Relaxed point defects in Y5Zr3N8 (R-3m)

Each is one defect in a periodic cell, named by the atoms that it adds and removes. Nearby atoms may have rearranged, and its site needn't be the most stable one. Unless it was free, the lattice is the bulk crystal's, which may come from another functional.

One Zr vacancy (N32Y20Zr11), relaxed in r2SCAN:
63
Lattice="-6.7187 -3.879 5.5177 0 7.758 5.5177 -6.7187 3.879 -5.5177" pbc="T T T"
Y -6.719 1.94 -2.759
Y -8.393 4.847 -2.764
Y -10.078 1.918 -2.709
N -8.315 1.132 -1.374
N -4.978 0.993 -1.285
N -1.74 0.993 -1.285
N -10.078 3.818 -1.299
N -3.359 3.821 -1.325
N -6.7 3.903 -1.28
N -8.347 6.817 -1.296
N -5.101 6.779 -1.309
N -6.701 9.652 -1.296
Y -13.375 0 0
Y -6.781 0 0
Zr -3.359 0 0
Zr -11.717 2.837 -0.022
Zr -8.439 2.837 -0.022
Zr -5.039 2.907 -0.01
Y -10.078 5.818 0.013
Zr -6.719 5.819 0
Zr -8.398 8.73 0.01
N -3.359 1.94 1.276
N -6.736 1.985 1.296
N -10.078 2.101 1.327
N -5.09 4.82 1.296
N -8.336 4.858 1.309
N -6.737 7.734 1.28
N -5.122 10.505 1.374
Y -11.726 0.945 2.691
Y -8.43 0.945 2.691
Y -6.719 -1.94 2.759
Y -5.045 0.968 2.754
Y -13.426 3.879 2.759
Y -10.078 3.879 2.759
Y -6.73 3.879 2.759
Y -3.359 3.879 2.759
Y -11.726 6.813 2.827
Y -8.43 6.813 2.827
Y -5.045 6.79 2.764
N -5.122 -2.747 4.144
N -6.737 0.024 4.238
N -8.336 2.9 4.209
N -5.09 2.938 4.221
N -10.078 5.657 4.191
N -6.736 5.773 4.222
N -3.359 5.818 4.241
Zr -8.398 -0.972 5.508
Y -10.078 1.94 5.505
Zr -6.719 1.94 5.518
Zr -11.717 4.921 5.54
Zr -8.439 4.921 5.54
Zr -5.039 4.851 5.528
N -6.701 -1.894 6.814
N -8.347 0.941 6.814
N -5.101 0.979 6.826
N -10.078 3.94 6.817
N -6.7 3.855 6.798
N -3.359 3.937 6.843
N -4.978 6.765 6.803
N -1.74 6.765 6.803
N -8.315 6.626 6.891
Y -10.078 5.84 8.227
Y -8.393 2.911 8.281
